Relaxed structures: P3121 GeO2(10-11) on I4/mmm Sr4As2O(001)

2 cells of GeO2(10-11) on 3 of Sr4As2O(001), with [1-210] along [010]; the film is strained by +2.5% and −1.8% in the plane and +0.2% along its normal. The learned potential PET-MAD placed the film on the substrate, for up to three pairs of terminations. DFT then relaxed up to 6 Å on each side of the interface, with the rest of the substrate held and the rest of the film rigid, and the same atoms of each slab alone.

The interface (18 As, 36 Ge, 81 O and 36 Sr atoms), relaxed in r2SCAN+rVV10:
171
Lattice="4.8388 0 0 0 14.5165 0 0 0 57.6" pbc="T T F"
Sr 0.001 0.007 7.13
Sr 0.001 4.846 7.13
Sr 0.001 9.684 7.13
As 2.416 2.415 7.664
As 2.416 7.254 7.664
As 2.416 12.093 7.664
O 0 -0.001 9.734
O 0 4.838 9.734
O 0 9.676 9.734
Sr 2.418 0 9.86
Sr 4.836 2.42 9.863
Sr 2.418 4.838 9.86
Sr 4.836 7.259 9.863
Sr 2.418 9.677 9.86
Sr 4.836 12.098 9.863
As 2.419 2.419 12.119
As 2.419 7.258 12.119
As 2.419 12.097 12.119
Sr 0 0 12.729
Sr 0 4.839 12.729
Sr 0 9.678 12.729
Sr 2.419 2.419 15.231
Sr 2.419 7.258 15.231
Sr 2.419 12.097 15.231
As 0 0 15.841
As 0 4.839 15.841
As 0 9.678 15.841
Sr 2.419 0 18.056
Sr 0 2.419 18.056
O 2.419 2.419 18.056
Sr 2.419 4.839 18.056
Sr 0 7.258 18.056
O 2.419 7.258 18.056
Sr 2.419 9.678 18.056
Sr 0 12.097 18.056
O 2.419 12.097 18.056
As 0 0 20.27
As 0 4.839 20.27
As 0 9.678 20.27
Sr 2.419 2.419 20.88
Sr 2.419 7.258 20.88
Sr 2.419 12.097 20.88
Sr 0 0 23.382
Sr 0 4.839 23.382
Sr 0 9.678 23.382
As 2.419 2.419 23.992
As 2.419 7.258 23.992
As 2.419 12.097 23.992
O 0.065 9.699 25.83
O 4.814 4.786 25.869
Sr 2.388 0.003 26.02
Sr 0.016 7.25 26.049
O 4.796 0.008 26.112
Sr 2.396 4.918 26.095
Sr 4.819 2.475 26.338
Sr 2.489 9.571 26.263
Sr 0.05 12.027 26.275
As 2.442 7.147 28.092
As 2.281 2.856 28.677
As 3.395 11.449 28.89
Sr 4.612 5.215 29.252
Sr 0.352 8.835 29.502
Sr 3.873 0.037 29.6
O 1.718 14.015 30.365
O 4.595 6.96 30.755
Ge 1.95 3.644 30.949
Ge 3.872 11.43 31.214
O 2.423 5.342 31.254
O 2.207 8.368 31.447
O 0.223 3.702 31.528
O 4.743 0.94 31.678
Ge 3.193 6.894 31.713
O 0.069 10.001 31.685
Ge 0.997 14.032 31.9
O 4.553 12.839 32.045
O 2.581 2.602 32.216
O 2.507 11.173 32.332
Ge 4.296 2.413 32.476
Ge 1.619 9.684 32.473
O 3.816 7.035 33.345
O 1.934 14.31 33.328
O 1.62 9.068 34.099
O 4.443 2.178 34.194
O 2.152 3.709 34.92
O 4.58 10.907 34.939
Ge 3.835 6.785 35.049
Ge 1.606 14.055 35.023
Ge 3.169 2.365 35.397
O 4.654 5.266 35.4
O 4.765 13.788 35.437
Ge 0.65 9.51 35.478
O 2.325 12.539 35.498
O 2.21 6.553 35.627
O 2.194 0.969 35.821
Ge 1.467 4.993 35.885
O 4.447 8.176 35.917
Ge 4.001 12.262 35.869
O 4.125 2.652 36.818
O 1.706 9.911 36.818
O 1.704 4.528 37.547
O 4.123 11.786 37.547
O 4.518 6.266 38.351
O 2.098 13.524 38.351
Ge 3.926 2.2 38.498
Ge 1.507 9.458 38.498
O 4.69 0.657 38.822
O 2.271 7.916 38.822
Ge 0.656 4.91 38.889
Ge 3.075 12.168 38.889
O 2.271 1.906 38.959
O 4.69 9.164 38.959
Ge 1.508 0.363 39.28
Ge 3.927 7.622 39.28
O 4.508 3.56 39.425
O 2.089 10.818 39.425
O 1.706 5.288 40.231
O 4.125 12.546 40.231
O 4.123 7.164 40.96
O 1.704 14.422 40.96
O 4.518 1.644 41.764
O 2.098 8.902 41.764
Ge 1.507 4.836 41.911
Ge 3.926 12.094 41.911
O 2.271 3.293 42.235
O 4.69 10.552 42.235
Ge 0.656 0.288 42.302
Ge 3.075 7.546 42.302
O 4.69 4.542 42.372
O 2.271 11.8 42.372
Ge 3.927 3 42.693
Ge 1.508 10.258 42.693
O 2.089 6.196 42.838
O 4.508 13.454 42.838
O 1.706 0.666 43.644
O 4.125 7.924 43.644
O 4.123 2.542 44.373
O 1.704 9.8 44.373
O 2.098 4.28 45.177
O 4.518 11.538 45.177
Ge 1.568 0.159 45.295
Ge 3.988 7.418 45.295
O 4.82 5.924 45.519
O 2.4 13.183 45.519
Ge 3.159 3.027 45.726
Ge 0.739 10.285 45.726
O 2.367 7.179 45.857
O 4.786 14.437 45.857
Ge 1.569 5.627 46.183
Ge 3.989 12.885 46.183
O 2.185 1.556 46.348
O 4.604 8.814 46.348
O 4.253 3.525 46.95
O 1.834 10.784 46.95
O 1.808 5.078 47.795
O 4.227 12.336 47.795
Ge 1.867 1.212 48.317
O 4.68 6.82 48.255
Ge 4.287 8.47 48.317
O 2.261 14.079 48.255
O 0.2 1.502 48.577
O 2.62 8.76 48.577
Ge 4.261 3.08 48.663
Ge 1.842 10.338 48.663
O 2.651 2.539 49.087
O 0.231 9.797 49.087
Ge 0.965 5.748 49.256
Ge 3.384 13.006 49.256
O 4.785 4.339 49.678
O 2.365 11.597 49.678
O 1.837 6.507 50.428
O 4.256 13.765 50.428

The strained slab of P3121 GeO2(10-11) alone (36 Ge and 72 O atoms), relaxed in r2SCAN+rVV10:
108
Lattice="4.8388 0 0 0 14.5165 0 0 0 33.6" pbc="T T F"
O 0.335 12.827 7.349
O 4.811 5.729 7.438
O 4.195 1.014 7.831
O 2.228 3.157 7.848
O 2.696 8.059 7.764
O 2.813 10.921 8.09
Ge 1.121 4.544 8.284
O 0.39 9.948 8.301
Ge 4.43 11.522 8.342
Ge 3.575 6.635 8.373
Ge 0.063 14.102 8.596
Ge 3.591 2.422 8.731
Ge 2.046 9.456 8.654
O 2.282 5.614 9.019
O 4.744 3.679 9.159
O 1.41 0.049 9.641
O 4.095 12.821 9.563
O 4.411 7.244 9.773
O 3.614 1.62 10.299
O 1.988 9.153 10.397
O 2.148 3.673 11.209
O 4.597 10.862 11.171
Ge 4.016 6.846 11.428
Ge 1.478 14.086 11.356
Ge 0.794 9.524 11.646
O 2.28 12.55 11.66
Ge 2.989 2.247 11.795
O 4.739 5.29 11.757
O 2.344 6.581 11.843
O 4.722 13.809 12
Ge 1.576 5.035 12.133
Ge 3.956 12.239 12.084
O 1.981 0.932 12.345
O 4.629 8.224 12.275
O 4.148 2.64 13.053
O 1.728 9.899 13.053
O 1.726 4.516 13.781
O 4.146 11.775 13.781
O 4.54 6.255 14.586
O 2.121 13.513 14.586
Ge 3.949 2.188 14.733
Ge 1.529 9.447 14.733
O 4.712 0.646 15.056
Ge 0.678 4.898 15.124
O 2.293 7.904 15.056
Ge 3.098 12.156 15.124
O 2.293 1.894 15.193
O 4.713 9.152 15.193
Ge 1.53 0.352 15.515
Ge 3.949 7.61 15.515
O 4.531 3.548 15.66
O 2.111 10.807 15.66
O 1.728 5.277 16.466
O 4.148 12.535 16.466
O 4.146 7.152 17.194
O 1.726 14.411 17.194
O 4.54 1.632 17.999
O 2.121 8.891 17.999
Ge 1.529 4.824 18.146
Ge 3.949 12.082 18.146
Ge 0.678 0.276 18.537
O 2.293 3.282 18.47
Ge 3.098 7.534 18.537
O 4.712 10.54 18.47
O 4.713 4.53 18.607
O 2.293 11.788 18.607
Ge 3.949 2.988 18.928
Ge 1.53 10.246 18.928
O 2.111 6.184 19.073
O 4.531 13.443 19.073
O 1.728 0.654 19.879
O 4.148 7.913 19.879
O 4.146 2.53 20.608
O 1.726 9.788 20.608
O 2.121 4.268 21.412
O 4.54 11.527 21.412
Ge 1.591 0.148 21.53
Ge 4.01 7.406 21.53
O 0.003 5.913 21.754
O 2.423 13.171 21.754
Ge 3.181 3.015 21.96
Ge 0.762 10.273 21.96
O 2.389 7.167 22.092
O 4.808 14.425 22.092
Ge 1.592 5.615 22.418
Ge 4.011 12.873 22.418
O 2.207 1.544 22.583
O 4.627 8.802 22.583
O 4.276 3.514 23.185
O 1.856 10.772 23.185
O 1.83 5.066 24.029
O 4.25 12.324 24.029
O 4.703 6.809 24.49
O 2.283 14.067 24.49
Ge 1.89 1.2 24.552
Ge 4.309 8.458 24.552
O 0.223 1.49 24.812
O 2.642 8.748 24.812
Ge 4.284 3.068 24.898
Ge 1.864 10.326 24.898
O 2.673 2.527 25.322
O 0.254 9.786 25.322
Ge 0.987 5.736 25.491
Ge 3.406 12.995 25.491
O 4.807 4.327 25.913
O 2.388 11.586 25.913
O 1.859 6.495 26.663
O 4.279 13.754 26.663
